Relaxed structures: Cs2Hg3Ge2S8

Films of Cs2Hg3Ge2S8 were cut with (001) or (110) faces. Each has the bulk's composition, and bare surfaces. The in-plane lattice was held at the bulk's, and all atoms relaxed.

Cs2Hg3Ge2S8 (P-1), relaxed in r2SCAN:
{"group": "P-1", "cell": {"a": 6.635, "b": 7.934, "c": 9.334, "alpha": 108.56, "beta": 91.72, "gamma": 107.92}, "sites": [["Cs", "2i", 0.4007, 0.5438, 0.763], ["Ge", "2i", 0.2345, 0.8454, 0.2376], ["Hg", "1a", 0, 0, 0], ["Hg", "2i", 0.1965, 0.9237, 0.6094], ["S", "2i", 0.0086, 0.7125, 0.0167], ["S", "2i", 0.1617, 0.6546, 0.3727], ["S", "2i", 0.2121, 0.1227, 0.3714], ["S", "2i", 0.4451, 0.1279, 0.8387]]}

Cs2Hg3Ge2S8 (P-1), relaxed in HSE06:
{"group": "P-1", "cell": {"a": 6.615, "b": 8.092, "c": 9.653, "alpha": 109.9, "beta": 91.54, "gamma": 107.37}, "sites": [["Cs", "2i", 0.4093, 0.5397, 0.77], ["Ge", "2i", 0.238, 0.8579, 0.2383], ["Hg", "1a", 0, 0, 0], ["Hg", "2i", 0.1953, 0.9186, 0.6005], ["S", "2i", 0.0224, 0.724, 0.0188], ["S", "2i", 0.1549, 0.6655, 0.3611], ["S", "2i", 0.2123, 0.1302, 0.37], ["S", "2i", 0.4366, 0.1201, 0.827]]}

The (001) surface of Cs2Hg3Ge2S8 (P-1), 8.5 Å film, relaxed in r2SCAN:
15
Lattice="6.6359 -0.0053 0 -2.4236 7.5499 0 0 0 19.611" pbc="T T F"
S 1.211 2.446 5.836
S 0.039 6.59 6.68
Hg 5.727 2.274 6.777
Ge 2.145 1.019 7.33
Cs 3.264 5.715 7.789
S 3.885 2.19 8.204
S 0.935 0.936 9.278
Hg 0.259 3.122 9.805
S -0.416 5.308 10.333
S 3.269 4.048 11.407
Cs 3.891 0.523 11.822
Ge -1.626 5.224 12.281
Hg 1.428 3.964 12.834
S -1.944 7.203 12.931
S -0.692 3.797 13.775

The (001) surface of Cs2Hg3Ge2S8 (P-1), 8.5 Å film, relaxed in PBEsol:
15
Lattice="6.5839 0.002 0 -2.3963 7.4181 0 0 0 19.611" pbc="T T F"
S 1.232 2.3 5.816
Hg 5.739 2.201 6.833
S 0.121 6.356 6.786
Ge 2.178 0.943 7.369
Cs 3.324 5.608 7.818
S 3.895 2.158 8.244
S 0.969 0.89 9.319
Hg 0.261 3.069 9.805
S -0.448 5.248 10.292
S 3.211 3.982 11.367
Cs 3.781 0.532 11.793
Ge -1.657 5.194 12.242
Hg 1.366 3.938 12.778
S -1.996 7.2 12.825
S -0.711 3.837 13.795

The (110) surface of Cs2Hg3Ge2S8 (P-1), 8.0 Å film, relaxed in r2SCAN:
30
Lattice="11.7963 -0.0441 0 -1.8093 9.158 0 0 0 20.3806" pbc="T T F"
S 0.969 2.348 6.26
S 7.115 0.562 6.917
S 3.898 4.643 6.913
Cs 9.613 3.277 7.366
Ge 2.226 3.323 7.661
S 7.088 6.606 7.761
Hg 5.152 1.265 8.049
Cs -1.208 8.672 8.239
Ge 6.016 8.333 8.537
Hg 5.65 4.697 8.68
S 0.993 4.802 8.928
Hg 2.727 6.405 8.976
S 3.155 1.859 9.149
S 9.192 0.381 9.827
S 4.225 7.989 9.858
S 9.373 4.796 10.523
S 6.216 3.246 10.554
S 0.456 1.812 11.232
Hg -0.925 6.424 11.405
S 0.809 8.027 11.452
Hg 7.948 8.088 11.701
Ge 7.582 4.452 11.843
Cs 3.01 4.157 12.142
Hg 10.255 2.362 12.332
S 6.51 6.179 12.619
Ge 1.386 0.348 12.719
Cs 5.795 0.35 13.015
S 8.292 3.065 13.463
S 9.7 8.142 13.467
S 2.642 1.323 14.121

The (110) surface of Cs2Hg3Ge2S8 (P-1), 8.0 Å film, relaxed in PBEsol:
30
Lattice="11.6465 -0.0003 0 -1.7533 8.8914 0 0 0 20.3806" pbc="T T F"
S 0.911 2.186 6.31
S 7.04 0.672 6.927
S 3.81 4.535 6.964
Cs 9.531 3.258 7.395
Ge 2.127 3.204 7.725
S 7.03 6.399 7.673
Hg 5.091 1.273 8.128
Cs -1.08 8.314 8.283
Ge 6.008 8.145 8.514
Hg 5.622 4.598 8.691
Hg 2.755 6.224 8.883
S 0.914 4.722 8.955
S 3.083 1.786 9.238
S 9.199 0.411 9.782
S 4.222 7.796 9.844
S 9.25 4.675 10.536
S 6.026 3.169 10.599
S 0.496 1.794 11.142
S 0.911 7.749 11.426
Hg -0.93 6.248 11.498
Hg 7.85 7.873 11.689
Ge 7.463 4.326 11.866
Cs 2.905 4.157 12.098
Hg 10.134 2.306 12.253
Ge 1.452 0.376 12.655
S 6.442 6.072 12.707
Cs 5.694 0.322 12.986
S 9.662 7.936 13.417
S 8.185 2.908 13.453
S 2.667 1.394 14.071

The (110) surface of Cs2Hg3Ge2S8 (P-1), 8.0 Å film, relaxed in HSE06:
30
Lattice="11.8613 -0.2029 0 -1.9414 9.457 0 0 0 20.3806" pbc="T T F"
S 1.025 2.422 6.238
S 7.215 0.54 6.965
S 3.907 4.769 6.954
Cs 9.817 3.194 7.448
Ge 2.275 3.381 7.663
S 6.988 6.85 7.723
Hg 5.222 1.243 8.029
Cs -1.352 9.095 8.246
Ge 5.899 8.549 8.562
Hg 5.758 4.887 8.67
Hg 2.746 6.446 8.876
S 1.061 4.781 9.002
S 3.225 1.879 9.088
S 4.061 8.178 9.789
S 9.21 0.21 9.921
S 6.233 3.321 10.46
S 9.441 4.81 10.591
S 0.357 1.854 11.293
S 0.579 8.409 11.378
Hg -1.106 6.744 11.505
Hg 7.744 8.1 11.71
Ge 7.603 4.439 11.819
Cs 2.993 4.095 12.135
Hg 10.221 2.287 12.352
Ge 1.306 0.352 12.718
S 6.514 6.137 12.658
Cs 5.626 0.336 12.933
S 8.228 2.99 13.416
S 9.595 8.218 13.426
S 2.557 1.311 14.143
